Relaxed structures from a DFT study of anatase TiO2 with 2 Sc for Ti and 1 O vacancy in 16 formula units; lowest arrangement found, stress-free

They can include metastable forms, forms that only their symmetry keeps from distorting, and reference structures, such as a clean host or a free molecule. Many lattices were held, and may come from another functional. Learned potentials proposed many of the starting structures, and made any amorphous part.

A crystal, started in the anatase structure (Sc2Ti14O31), loosely relaxed in PBEsol with the lattice free:
{"group": "Pm", "cell": {"a": 7.532, "b": 7.568, "c": 9.759, "beta": 90.18}, "sites": [["O", "1a", 0.0005, 0, 0.9628], ["O", "1a", 0.0012, 0, 0.5345], ["O", "1a", 0.26, 0, 0.2887], ["O", "1a", 0.3, 0, 0.6693], ["O", "1a", 0.5005, 0, 0.9667], ["O", "1a", 0.7235, 0, 0.6957], ["O", "1a", 0.7499, 0, 0.2775], ["O", "1b", 0.2454, 0.5, 0.2959], ["O", "1b", 0.2505, 0.5, 0.704], ["O", "1b", 0.4985, 0.5, 0.5476], ["O", "1b", 0.5005, 0.5, 0.9592], ["O", "1b", 0.7502, 0.5, 0.7043], ["O", "1b", 0.7678, 0.5, 0.2891], ["O", "1b", 0.9991, 0.5, 0.9594], ["O", "1b", 0.9996, 0.5, 0.5423], ["O", "2c", 0.0037, 0.2468, 0.2073], ["O", "2c", 0.0082, 0.2566, 0.7985], ["O", "2c", 0.2514, 0.2525, 0.0451], ["O", "2c", 0.2634, 0.2481, 0.4534], ["O", "2c", 0.4982, 0.2531, 0.8012], ["O", "2c", 0.5014, 0.2607, 0.2051], ["O", "2c", 0.7245, 0.2575, 0.4473], ["O", "2c", 0.7516, 0.2532, 0.0427], ["Sc", "1a", 0.7507, 0, 0.4872], ["Sc", "1a", 0.9977, 0, 0.75], ["Ti", "1a", 0.2265, 0, 0.4868], ["Ti", "1a", 0.5065, 0, 0.7759], ["Ti", "1b", 0.2517, 0.5, 0.5004], ["Ti", "1b", 0.5003, 0.5, 0.75], ["Ti", "1b", 0.7493, 0.5, 0.4955], ["Ti", "1b", 0.9994, 0.5, 0.7519], ["Ti", "2c", 0.0019, 0.2499, 0.9994], ["Ti", "2c", 0.251, 0.2531, 0.2477], ["Ti", "2c", 0.5019, 0.2577, 0.005], ["Ti", "2c", 0.753, 0.252, 0.2465]]}

A crystal, started in the anatase structure (Sc2Ti14O31), loosely relaxed in PBEsol with the lattice free:
{"group": "Pm", "cell": {"a": 7.584, "b": 7.579, "c": 9.715, "beta": 90.14}, "sites": [["O", "1a", 0.0341, 0, 0.8236], ["O", "1a", 0.2463, 0, 0.5284], ["O", "1a", 0.4594, 0, 0.8241], ["O", "1a", 0.4932, 0, 0.2105], ["O", "1a", 0.7477, 0, 0.5368], ["O", "1a", 0.7479, 0, 0.9692], ["O", "1a", 0.9968, 0, 0.2116], ["O", "1b", 0.2473, 0.5, 0.526], ["O", "1b", 0.2479, 0.5, 0.9666], ["O", "1b", 0.5026, 0.5, 0.2075], ["O", "1b", 0.5064, 0.5, 0.8019], ["O", "1b", 0.7468, 0.5, 0.5392], ["O", "1b", 0.7474, 0.5, 0.9668], ["O", "1b", 0.9883, 0.5, 0.8028], ["O", "1b", 0.9896, 0.5, 0.2072], ["O", "2c", 0.0132, 0.2452, 0.0452], ["O", "2c", 0.2462, 0.2527, 0.2885], ["O", "2c", 0.2469, 0.2438, 0.6909], ["O", "2c", 0.4845, 0.246, 0.0446], ["O", "2c", 0.4979, 0.2508, 0.4528], ["O", "2c", 0.746, 0.2475, 0.2894], ["O", "2c", 0.747, 0.256, 0.7009], ["O", "2c", 0.9954, 0.2517, 0.4528], ["Sc", "1a", 0.7487, 0, 0.7487], ["Sc", "1b", 0.2472, 0.5, 0.748], ["Ti", "1a", 0.2466, 0, 0.7241], ["Ti", "1a", 0.5172, 0, 0.0138], ["Ti", "1a", 0.9787, 0, 0.0146], ["Ti", "1b", 0.0072, 0.5, 0.9997], ["Ti", "1b", 0.5025, 0.5, 0.9997], ["Ti", "1b", 0.747, 0.5, 0.7513], ["Ti", "2c", 0.2469, 0.2564, 0.4923], ["Ti", "2c", 0.4956, 0.2541, 0.2519], ["Ti", "2c", 0.7466, 0.2511, 0.4988], ["Ti", "2c", 0.9943, 0.2543, 0.2524]]}

A crystal, started in the anatase structure (Sc2Ti14O31), relaxed in PBEsol with the lattice free:
{"group": "Pm", "cell": {"a": 7.587, "b": 7.561, "c": 9.725, "beta": 90.25}, "sites": [["O", "1a", 0.2324, 0, 0.468], ["O", "1a", 0.2461, 0, 0.0337], ["O", "1a", 0.4977, 0, 0.7887], ["O", "1a", 0.5057, 0, 0.1972], ["O", "1a", 0.7437, 0, 0.4559], ["O", "1a", 0.7456, 0, 0.0386], ["O", "1a", 0.9877, 0, 0.2023], ["O", "1a", 0.9924, 0, 0.7885], ["O", "1b", 0.2282, 0.5, 0.4735], ["O", "1b", 0.2787, 0.5, 0.0781], ["O", "1b", 0.4928, 0.5, 0.7901], ["O", "1b", 0.7036, 0.5, 0.08], ["O", "1b", 0.7371, 0.5, 0.4633], ["O", "1b", 0.9965, 0.5, 0.2235], ["O", "1b", 0.9975, 0.5, 0.7896], ["O", "2c", 0.2441, 0.2484, 0.7098], ["O", "2c", 0.2798, 0.2633, 0.3066], ["O", "2c", 0.4936, 0.2471, 0.5471], ["O", "2c", 0.4948, 0.2494, 0.9517], ["O", "2c", 0.7345, 0.2527, 0.2975], ["O", "2c", 0.7437, 0.2512, 0.7074], ["O", "2c", 0.9907, 0.249, 0.544], ["O", "2c", 0.9921, 0.2453, 0.953], ["Sc", "1a", 0.2495, 0, 0.2513], ["Sc", "1b", 0.0039, 0.5, 0.003], ["Ti", "1a", 0.4926, 0, 0], ["Ti", "1a", 0.7454, 0, 0.2458], ["Ti", "1a", 0.9947, 0, 0.999], ["Ti", "1b", 0.2267, 0.5, 0.2754], ["Ti", "1b", 0.4913, 0.5, 0.9832], ["Ti", "1b", 0.7658, 0.5, 0.2672], ["Ti", "2c", 0.2434, 0.2448, 0.5085], ["Ti", "2c", 0.4943, 0.2442, 0.748], ["Ti", "2c", 0.7446, 0.2451, 0.5052], ["Ti", "2c", 0.9931, 0.2497, 0.7521]]}

A crystal, started in the anatase structure (Sc2Ti14O31), relaxed in r2SCAN+rVV10 with the lattice free:
{"group": "Pm", "cell": {"a": 7.587, "b": 7.572, "c": 9.717, "beta": 90.16}, "sites": [["O", "1a", 0.2337, 0, 0.4687], ["O", "1a", 0.2462, 0, 0.0331], ["O", "1a", 0.4971, 0, 0.7884], ["O", "1a", 0.5055, 0, 0.1972], ["O", "1a", 0.7443, 0, 0.456], ["O", "1a", 0.7457, 0, 0.0381], ["O", "1a", 0.9872, 0, 0.2027], ["O", "1a", 0.9919, 0, 0.7882], ["O", "1b", 0.2301, 0.5, 0.4739], ["O", "1b", 0.2793, 0.5, 0.0781], ["O", "1b", 0.4926, 0.5, 0.79], ["O", "1b", 0.7059, 0.5, 0.0787], ["O", "1b", 0.738, 0.5, 0.4639], ["O", "1b", 0.9957, 0.5, 0.789], ["O", "1b", 0.996, 0.5, 0.2246], ["O", "2c", 0.2439, 0.2485, 0.7102], ["O", "2c", 0.2792, 0.2635, 0.3061], ["O", "2c", 0.4938, 0.2469, 0.547], ["O", "2c", 0.4955, 0.2494, 0.9519], ["O", "2c", 0.7327, 0.2531, 0.2971], ["O", "2c", 0.7436, 0.2506, 0.7076], ["O", "2c", 0.991, 0.249, 0.5435], ["O", "2c", 0.9928, 0.2452, 0.9533], ["Sc", "1a", 0.2491, 0, 0.2514], ["Sc", "1b", 0.0008, 0.5, 0.0034], ["Ti", "1a", 0.4933, 0, 0.9999], ["Ti", "1a", 0.7449, 0, 0.2457], ["Ti", "1a", 0.9955, 0, 0.9984], ["Ti", "1b", 0.227, 0.5, 0.2752], ["Ti", "1b", 0.492, 0.5, 0.9834], ["Ti", "1b", 0.7649, 0.5, 0.2675], ["Ti", "2c", 0.2438, 0.2448, 0.5085], ["Ti", "2c", 0.4942, 0.2441, 0.7483], ["Ti", "2c", 0.7446, 0.2449, 0.5052], ["Ti", "2c", 0.993, 0.2499, 0.7522]]}

A crystal, started in the anatase structure (Sc2Ti14O31), relaxed in LDA with the lattice free:
{"group": "Pm", "cell": {"a": 7.521, "b": 7.504, "c": 9.634, "beta": 90.18}, "sites": [["O", "1a", 0.2311, 0, 0.468], ["O", "1a", 0.2463, 0, 0.0336], ["O", "1a", 0.4969, 0, 0.7889], ["O", "1a", 0.5054, 0, 0.1978], ["O", "1a", 0.7449, 0, 0.4559], ["O", "1a", 0.7456, 0, 0.0384], ["O", "1a", 0.9877, 0, 0.2028], ["O", "1a", 0.9924, 0, 0.7884], ["O", "1b", 0.2285, 0.5, 0.4735], ["O", "1b", 0.278, 0.5, 0.0773], ["O", "1b", 0.4925, 0.5, 0.7895], ["O", "1b", 0.7078, 0.5, 0.0777], ["O", "1b", 0.7372, 0.5, 0.4641], ["O", "1b", 0.9957, 0.5, 0.7897], ["O", "1b", 0.9963, 0.5, 0.2248], ["O", "2c", 0.2439, 0.2489, 0.7102], ["O", "2c", 0.2816, 0.2631, 0.3061], ["O", "2c", 0.4936, 0.2466, 0.5467], ["O", "2c", 0.4957, 0.2496, 0.9524], ["O", "2c", 0.7325, 0.2529, 0.297], ["O", "2c", 0.7434, 0.2508, 0.7078], ["O", "2c", 0.9909, 0.2497, 0.5437], ["O", "2c", 0.9926, 0.2453, 0.9535], ["Sc", "1a", 0.2492, 0, 0.2515], ["Sc", "1b", 0.0001, 0.5, 0.004], ["Ti", "1a", 0.4942, 0, 0], ["Ti", "1a", 0.745, 0, 0.2464], ["Ti", "1a", 0.9961, 0, 0.9991], ["Ti", "1b", 0.2279, 0.5, 0.2744], ["Ti", "1b", 0.4921, 0.5, 0.9829], ["Ti", "1b", 0.7648, 0.5, 0.2671], ["Ti", "2c", 0.2432, 0.2451, 0.5081], ["Ti", "2c", 0.4939, 0.2442, 0.7481], ["Ti", "2c", 0.7444, 0.2453, 0.5052], ["Ti", "2c", 0.993, 0.2499, 0.7524]]}
